Relaxed crystal structures

Ba3SrSi8 (P-3m1), relaxed in r2SCAN:
{"group": "P-3m1", "cell": {"a": 8.077, "c": 5.336}, "sites": [["Sr", "1a", 0, 0, 0], ["Ba", "3e", 0.5, 0, 0], ["Si", "6i", 0.1644, 0.8356, 0.4256], ["Si", "2d", "1/3", "2/3", 0.5503]]}

Ca3LaSi8 (P-3m1), relaxed in r2SCAN:
{"group": "P-3m1", "cell": {"a": 7.894, "c": 4.738}, "sites": [["La", "1a", 0, 0, 0], ["Ca", "3e", 0.5, 0, 0], ["Si", "6i", 0.1685, 0.8315, 0.4311], ["Si", "2d", "1/3", "2/3", 0.5933]]}

Sr3LaSi8 (P-4m2), relaxed in r2SCAN:
{"group": "P-4m2", "cell": {"a": 4.447, "c": 13.705}, "sites": [["Sr", "1a", 0, 0, 0], ["Sr", "2g", 0, 0.5, 0.2492], ["La", "1c", 0.5, 0.5, 0.5], ["Si", "2e", 0, 0, 0.4163], ["Si", "2f", 0.5, 0.5, 0.0847], ["Si", "2g", 0, 0.5, 0.6635], ["Si", "2g", 0, 0.5, 0.8339]]}

La3YSi8 (P-4m2), relaxed in r2SCAN:
{"group": "P-4m2", "cell": {"a": 4.329, "c": 13.598}, "sites": [["La", "1a", 0, 0, 0], ["La", "2g", 0, 0.5, 0.2531], ["Y", "1c", 0.5, 0.5, 0.5], ["Si", "2e", 0, 0, 0.416], ["Si", "2f", 0.5, 0.5, 0.086], ["Si", "2g", 0, 0.5, 0.6598], ["Si", "2g", 0, 0.5, 0.8325]]}

YTh3Si8 (P-4m2), relaxed in PBEsol:
{"group": "P-4m2", "cell": {"a": 4.055, "c": 14.342}, "sites": [["Th", "1a", 0, 0, 0], ["Th", "2g", 0, 0.5, 0.2528], ["Y", "1c", 0.5, 0.5, 0.5], ["Si", "2e", 0, 0, 0.4189], ["Si", "2f", 0.5, 0.5, 0.0837], ["Si", "2g", 0, 0.5, 0.6637], ["Si", "2g", 0, 0.5, 0.8316]]}

Ba3SrSi8 (P-4m2), relaxed in r2SCAN:
{"group": "P-4m2", "cell": {"a": 4.618, "c": 14.085}, "sites": [["Ba", "1a", 0, 0, 0], ["Ba", "2g", 0, 0.5, 0.2518], ["Sr", "1c", 0.5, 0.5, 0.5], ["Si", "2e", 0, 0, 0.4183], ["Si", "2f", 0.5, 0.5, 0.083], ["Si", "2g", 0, 0.5, 0.6635], ["Si", "2g", 0, 0.5, 0.8304]]}

CaY3Si8 (P6/mmm), relaxed in PBEsol:
{"group": "P6/mmm", "cell": {"a": 8.137, "c": 3.941}, "sites": [["Ca", "1a", 0, 0, 0], ["Y", "3f", 0.5, 0, 0], ["Si", "2d", "1/3", "2/3", 0.5], ["Si", "6m", 0.1675, 0.335, 0.5]]}

CaLa3Si8 (P6/mmm), relaxed in PBEsol:
{"group": "P6/mmm", "cell": {"a": 8.205, "c": 4.26}, "sites": [["Ca", "1a", 0, 0, 0], ["La", "3f", 0.5, 0, 0], ["Si", "2d", "1/3", "2/3", 0.5], ["Si", "6m", 0.1658, 0.3316, 0.5]]}

La3ThSi8 (P6/mmm), relaxed in r2SCAN:
{"group": "P6/mmm", "cell": {"a": 8.24, "c": 4.356}, "sites": [["La", "3f", 0.5, 0, 0], ["Th", "1a", 0, 0, 0], ["Si", "2d", "1/3", "2/3", 0.5], ["Si", "6m", 0.1651, 0.3302, 0.5]]}

SrTh3Si8 (P6/mmm), relaxed in r2SCAN:
{"group": "P6/mmm", "cell": {"a": 8.24, "c": 4.259}, "sites": [["Th", "3f", 0.5, 0, 0], ["Sr", "1a", 0, 0, 0], ["Si", "2d", "1/3", "2/3", 0.5], ["Si", "6m", 0.1687, 0.3374, 0.5]]}

La3YSi8 (P6/mmm), relaxed in r2SCAN:
{"group": "P6/mmm", "cell": {"a": 8.24, "c": 4.299}, "sites": [["La", "3f", 0.5, 0, 0], ["Y", "1a", 0, 0, 0], ["Si", "2d", "1/3", "2/3", 0.5], ["Si", "6m", 0.1643, 0.3286, 0.5]]}

La3ThSi8 (P-4m2), relaxed in r2SCAN:
{"group": "P-4m2", "cell": {"a": 4.29, "c": 13.987}, "sites": [["La", "1a", 0, 0, 0], ["La", "2g", 0, 0.5, 0.2511], ["Th", "1c", 0.5, 0.5, 0.5], ["Si", "2e", 0, 0, 0.417], ["Si", "2f", 0.5, 0.5, 0.0848], ["Si", "2g", 0, 0.5, 0.6632], ["Si", "2g", 0, 0.5, 0.834]]}

La3ThSi8 (C222), relaxed in r2SCAN:
{"group": "C222", "cell": {"a": 6.058, "b": 14.017, "c": 6.058}, "sites": [["Th", "2a", 0, 0, 0], ["La", "2c", 0.5, 0, 0.5], ["La", "4k", 0.25, 0.25, 0.7486], ["Si", "4g", 0, 0.4164, 0], ["Si", "4h", 0, 0.9165, 0.5], ["Si", "8l", 0.7472, 0.6649, 0.2475]]}

La3ThSi8 (P6/mmm), relaxed in r2SCAN:
{"group": "P6/mmm", "cell": {"a": 4.116, "c": 17.469}, "sites": [["Th", "1a", 0, 0, 0], ["La", "2e", 0, 0, 0.2459], ["La", "1b", 0, 0, 0.5], ["Si", "4h", "1/3", "2/3", 0.1208], ["Si", "4h", "1/3", "2/3", 0.3731]]}
